Relaxed structures: Pm-3m YbPd(110) on I41md NbP(001)

2 cells of YbPd(110) on 3 of NbP(001), with [001] along [010]; the film is strained by +4.3% and −1.6% in the plane and −0.8% along its normal. The learned potential PET-MAD placed the film on the substrate, for up to three pairs of terminations. DFT then relaxed up to 6 Å on each side of the interface, with the rest of the substrate held and the rest of the film rigid, and the same atoms of each slab alone.

The interface (15 Nb, 15 P, 10 Pd and 10 Yb atoms), relaxed in r2SCAN+rVV10:
50
Lattice="3.3343 0 0 0 10.0029 0 0 0 38.4" pbc="T T F"
P 1.668 1.659 6.801
P 1.668 4.993 6.801
P 1.668 8.327 6.801
Nb 0.003 3.326 7.684
Nb 0.003 6.66 7.684
Nb 0.003 9.994 7.684
P 0.002 1.66 9.621
P 0.002 4.994 9.621
P 0.002 8.328 9.621
Nb 1.668 3.328 10.586
Nb 1.668 6.662 10.586
Nb 1.668 9.997 10.586
P 0 0 12.476
P 0 3.334 12.476
P 0 6.669 12.476
Nb 1.667 1.667 13.419
Nb 1.667 5.002 13.419
Nb 1.667 8.336 13.419
P 1.667 3.334 15.31
P 1.667 6.685 15.335
P 1.667 9.986 15.335
Nb 3.334 1.664 16.253
Nb 3.334 5.005 16.253
Nb 3.334 8.336 16.338
P 1.667 1.702 18.159
P 1.667 4.967 18.158
P 1.667 8.335 18.303
Nb 0 3.335 19.034
Nb 0 0.073 19.062
Nb 0 6.594 19.061
Yb 1.667 8.331 21.388
Pd 0 0.902 21.571
Yb 1.667 3.327 21.633
Pd 0 5.755 21.568
Pd 0 8.329 23.879
Yb 1.668 0.792 23.965
Pd 0 3.328 24.021
Yb 1.667 5.863 23.964
Pd 0 0.825 26.395
Yb 1.667 3.325 26.395
Pd 0 5.826 26.395
Yb 1.667 8.327 26.395
Yb 1.668 0.829 28.852
Yb 1.668 5.83 28.852
Pd 3.334 3.331 29.001
Pd 3.334 8.332 29.001
Pd 3.332 0.826 31.167
Pd 3.332 5.828 31.167
Yb 1.668 3.329 31.489
Yb 1.668 8.331 31.489

The strained slab of Pm-3m YbPd(110) alone (10 Pd and 10 Yb atoms), relaxed in r2SCAN+rVV10:
20
Lattice="3.3343 0 0 0 10.0029 0 0 0 24" pbc="T T F"
Yb 1.671 3.317 7.062
Yb 1.671 8.318 7.062
Pd 0.004 0.816 7.294
Pd 0.004 5.817 7.294
Pd 0.004 3.317 9.487
Pd 0.004 8.318 9.487
Yb 1.671 0.816 9.586
Yb 1.671 5.817 9.586
Pd 0.004 0.814 12.002
Yb 1.671 3.315 12.002
Pd 0.004 5.816 12.002
Yb 1.671 8.317 12.002
Yb 1.671 0.818 14.458
Yb 1.671 5.82 14.458
Pd 0.003 3.321 14.608
Pd 0.003 8.322 14.608
Pd 0.002 0.816 16.774
Pd 0.002 5.817 16.774
Yb 1.671 3.319 17.096
Yb 1.671 8.32 17.096
